Relaxed structures: Fm-3m BaF2(111) on F-43m InP(111)B

4 cells of BaF2(111) on 4 of InP(111)B, with [1-10] along [10-1]; the film is strained by −4.4% and −4.4% in the plane and +4.1% along its normal. The learned potential PET-MAD placed the film on the substrate, for up to three pairs of terminations. DFT then relaxed up to 6 Å on each side of the interface, with the rest of the substrate held and the rest of the film rigid, and the same atoms of each slab alone.

The interface (24 Ba, 48 F, 28 In and 28 P atoms), relaxed in r2SCAN+rVV10:
128
Lattice="8.3241 0 0 -4.162 7.2089 0 0 0 57.6" pbc="T T F"
In 4.173 2.575 6.667
In -2.222 5.916 6.666
In 2.248 5.921 6.665
P 0.015 0.289 6.783
P -1.818 3.456 6.782
P 1.844 3.461 6.779
P 0.013 7.205 6.85
In 0.009 0.018 9.37
In -2.058 3.595 9.37
In 2.071 3.595 9.368
In 0.01 7.208 9.46
P 4.169 4.805 10.239
P 2.083 1.206 10.258
P 6.259 1.204 10.259
P 0.007 4.796 10.258
In 2.081 1.202 12.799
In 6.243 1.202 12.799
In 0 4.806 12.799
In 4.162 4.806 12.799
P 0 2.403 13.648
P 4.162 2.403 13.648
P -2.081 6.007 13.648
P 2.081 6.007 13.648
In 0 2.403 16.197
In 4.162 2.403 16.197
In -2.081 6.007 16.197
In 2.081 6.007 16.197
P 0 0 17.047
P 4.162 0 17.047
P -2.081 3.604 17.047
P 2.081 3.604 17.047
In 0 0 19.595
In 4.162 0 19.595
In -2.081 3.604 19.595
In 2.081 3.604 19.595
P 2.081 1.202 20.445
P 6.243 1.202 20.445
P 0 4.806 20.445
P 4.162 4.806 20.445
In 2.081 1.202 22.994
In 6.243 1.202 22.994
In 0 4.806 22.994
In 4.162 4.806 22.994
P 4.163 2.396 23.785
P -2.074 6.01 23.785
P 2.075 6.011 23.779
P -0.001 2.404 24.023
In 4.156 2.227 26.302
In -1.931 6.101 26.302
In 1.921 6.099 26.294
In -0.019 2.414 26.696
P 2.18 3.664 27.254
P 6.119 3.676 27.277
P 4.159 7.094 27.252
P 4.162 0 27.502
In 4.136 4.822 28.381
F 2.038 1.24 30.549
F 6.292 1.239 30.545
F 0.004 4.765 30.546
F 4.16 4.819 30.526
Ba 4.165 0.011 31.244
Ba 0.003 0.073 31.486
Ba -2.027 3.586 31.481
Ba 2.029 3.585 31.489
F 4.165 2.417 32.414
F -2.08 6.018 32.413
F 2.086 6.019 32.415
F 0 2.415 32.532
F 0.003 0.018 34.144
F 4.165 0.012 34.089
F -2.074 3.615 34.143
F 2.079 3.614 34.146
Ba 4.165 2.404 35.117
Ba -2.068 6.025 35.117
Ba 2.074 6.026 35.118
Ba 0.002 2.415 35.184
F 2.084 1.214 36.14
F 6.246 1.214 36.14
F 0.003 4.818 36.14
F 4.165 4.818 36.14
F 0.003 2.415 37.855
F 4.165 2.415 37.855
F -2.078 6.02 37.855
F 2.084 6.02 37.855
Ba 2.084 1.214 38.848
Ba 6.246 1.214 38.848
Ba 0.003 4.818 38.848
Ba 4.165 4.818 38.848
F 0.003 0.012 39.841
F 4.165 0.012 39.841
F -2.078 3.617 39.841
F 2.084 3.617 39.841
F 2.084 1.214 41.556
F 6.246 1.214 41.556
F 0.003 4.818 41.556
F 4.165 4.818 41.556
Ba 0.003 0.012 42.548
Ba 4.165 0.012 42.548
Ba -2.078 3.617 42.548
Ba 2.084 3.617 42.548
F 0.003 2.415 43.541
F 4.165 2.415 43.541
F -2.078 6.02 43.541
F 2.084 6.02 43.541
F 0.003 0.012 45.256
F 4.165 0.012 45.256
F -2.078 3.617 45.256
F 2.084 3.617 45.256
Ba -0.003 2.415 46.257
Ba 4.159 2.415 46.257
Ba -2.084 6.019 46.257
Ba 2.078 6.019 46.257
F 2.084 1.215 47.263
F 6.247 1.215 47.263
F 0.003 4.819 47.263
F 4.165 4.819 47.263
F 0.002 2.411 48.946
F 4.164 2.411 48.946
F -2.079 6.015 48.946
F 2.083 6.015 48.946
Ba 2.081 1.207 49.958
Ba 6.243 1.207 49.958
Ba 0 4.811 49.958
Ba 4.162 4.811 49.958
F 0.003 0.009 50.917
F 4.165 0.009 50.917
F -2.078 3.613 50.917
F 2.084 3.613 50.917

The strained slab of Fm-3m BaF2(111) alone (24 Ba and 48 F atoms), relaxed in r2SCAN+rVV10:
72
Lattice="8.3241 0 0 -4.162 7.2089 0 0 0 33.6" pbc="T T F"
F 2.088 1.215 6.58
F 6.25 1.215 6.58
F 0.007 4.819 6.58
F 4.169 4.819 6.58
Ba 0.006 0.013 7.539
Ba 4.168 0.013 7.539
Ba -2.075 3.617 7.539
Ba 2.087 3.617 7.539
F 0.008 2.416 8.551
F 4.17 2.416 8.551
F -2.073 6.021 8.551
F 2.089 6.021 8.551
F 0.008 0.015 10.237
F 4.17 0.015 10.237
F -2.073 3.62 10.237
F 2.089 3.62 10.237
Ba 0.007 2.417 11.242
Ba 4.169 2.417 11.242
Ba -2.074 6.022 11.242
Ba 2.088 6.022 11.242
F 2.089 1.217 12.243
F 6.251 1.217 12.243
F 0.008 4.821 12.243
F 4.17 4.821 12.243
F 0.009 2.418 13.958
F 4.171 2.418 13.958
F -2.072 6.023 13.958
F 2.09 6.023 13.958
Ba 2.089 1.217 14.951
Ba 6.251 1.217 14.951
Ba 0.008 4.821 14.951
Ba 4.17 4.821 14.951
F 0.008 0.015 15.944
F 4.17 0.015 15.944
F -2.073 3.62 15.944
F 2.089 3.62 15.944
F 2.09 1.217 17.659
F 6.252 1.217 17.659
F 0.009 4.821 17.659
F 4.171 4.821 17.659
Ba 0.008 0.015 18.651
Ba 4.17 0.015 18.651
Ba -2.073 3.62 18.651
Ba 2.089 3.62 18.651
F 0.008 2.418 19.644
F 4.17 2.418 19.644
F -2.073 6.023 19.644
F 2.089 6.023 19.644
F 0.009 0.015 21.359
F 4.171 0.015 21.359
F -2.072 3.62 21.359
F 2.09 3.62 21.359
Ba 0.003 2.418 22.36
Ba 4.165 2.418 22.36
Ba -2.078 6.022 22.36
Ba 2.084 6.022 22.36
F 2.09 1.218 23.366
F 6.252 1.218 23.366
F 0.009 4.822 23.366
F 4.171 4.822 23.366
F 0.008 2.414 25.049
F 4.17 2.414 25.049
F -2.074 6.018 25.049
F 2.088 6.018 25.049
Ba 2.087 1.21 26.061
Ba 6.249 1.21 26.061
Ba 0.006 4.814 26.061
Ba 4.168 4.814 26.061
F 0.008 0.012 27.02
F 4.17 0.012 27.02
F -2.073 3.616 27.02
F 2.089 3.616 27.02

The interface (24 Ba, 48 F, 28 In and 28 P atoms), relaxed in r2SCAN+rVV10:
128
Lattice="8.3241 0 0 -4.162 7.2089 0 0 0 60.48" pbc="T T F"
P -2.079 6.01 7.13
In -2.077 3.839 8.698
In -3.952 7.098 8.705
In -0.203 7.091 8.705
P 6.247 1.202 9.288
In 2.088 3.614 9.589
P 2.087 1.191 9.879
P -0.014 4.817 9.879
P 4.189 4.822 9.88
In 6.242 1.203 12.068
In 2.081 1.203 12.404
In 0.002 4.806 12.404
In 4.161 4.806 12.405
P 0 2.403 13.164
P 4.162 2.403 13.164
P -2.081 6.007 13.164
P 2.081 6.007 13.164
In 0 2.403 15.713
In 4.162 2.403 15.713
In -2.081 6.007 15.713
In 2.081 6.007 15.713
P 0 0 16.563
P 4.162 0 16.563
P -2.081 3.604 16.563
P 2.081 3.604 16.563
In 0 0 19.111
In 4.162 0 19.111
In -2.081 3.604 19.111
In 2.081 3.604 19.111
P 2.081 1.202 19.961
P 6.243 1.202 19.961
P 0 4.806 19.961
P 4.162 4.806 19.961
In 2.081 1.202 22.51
In 6.243 1.202 22.51
In 0 4.806 22.51
In 4.162 4.806 22.51
P 0 2.403 23.359
P 4.162 2.403 23.359
P -2.081 6.007 23.359
P 2.081 6.007 23.359
In -0.009 2.385 25.906
In 4.153 2.404 25.923
In -2.099 6.013 25.907
In 2.087 6.017 25.906
P 4.158 7.205 26.705
P -2.055 3.62 26.781
P 2.039 3.623 26.774
P -0.005 7.172 26.78
In 4.156 7.202 29.245
In 4.152 0.458 29.293
In 2.468 3.371 29.283
In 5.835 3.37 29.294
P 1.995 1.16 30.33
P 6.315 1.15 30.328
P 4.147 4.885 30.33
F -0.002 2.412 32.887
F 4.161 2.369 32.899
F -2.041 5.951 32.871
F 2.04 5.952 32.883
Ba 2.082 1.167 33.839
Ba 6.241 1.167 33.842
Ba 4.162 4.771 33.838
Ba -0.001 4.771 33.916
F 2.092 3.564 34.881
F 6.231 3.565 34.882
F -0.002 7.185 34.883
F 4.162 7.173 34.854
F 2.079 1.164 36.553
F 6.246 1.164 36.554
F 0 4.769 36.568
F 4.162 4.772 36.553
Ba 2.086 3.565 37.565
Ba 6.239 3.565 37.566
Ba 0 7.177 37.566
Ba 4.163 7.172 37.556
F 0.001 2.366 38.568
F 4.162 2.366 38.568
F -2.08 5.971 38.568
F 2.082 5.971 38.568
F 2.082 3.568 40.283
F 6.244 3.568 40.283
F 0.001 7.172 40.283
F 4.163 7.172 40.283
Ba 0 2.366 41.275
Ba 4.162 2.366 41.275
Ba -2.081 5.971 41.275
Ba 2.081 5.971 41.275
F 2.082 1.165 42.268
F 6.244 1.165 42.268
F 0.001 4.769 42.268
F 4.162 4.769 42.268
F 0.001 2.366 43.983
F 4.163 2.366 43.983
F -2.08 5.971 43.983
F 2.082 5.971 43.983
Ba 2.081 1.165 44.976
Ba 6.243 1.165 44.976
Ba 0 4.769 44.976
Ba 4.162 4.769 44.976
F 2.082 3.568 45.968
F 6.244 3.568 45.968
F 0.001 7.172 45.968
F 4.162 7.172 45.968
F 2.082 1.165 47.683
F 6.244 1.165 47.683
F 0.001 4.769 47.683
F 4.163 4.769 47.683
Ba 2.076 3.567 48.684
Ba 6.238 3.567 48.684
Ba -0.005 7.172 48.684
Ba 4.157 7.172 48.684
F 0.001 2.368 49.69
F 4.163 2.368 49.69
F -2.08 5.972 49.69
F 2.082 5.972 49.69
F 2.081 3.563 51.374
F 6.243 3.563 51.374
F 0 7.168 51.374
F 4.162 7.168 51.374
Ba -0.002 2.359 52.385
Ba 4.16 2.359 52.385
Ba -2.083 5.964 52.385
Ba 2.079 5.964 52.385
F 2.081 1.161 53.345
F 6.244 1.161 53.345
F 0 4.766 53.345
F 4.162 4.766 53.345
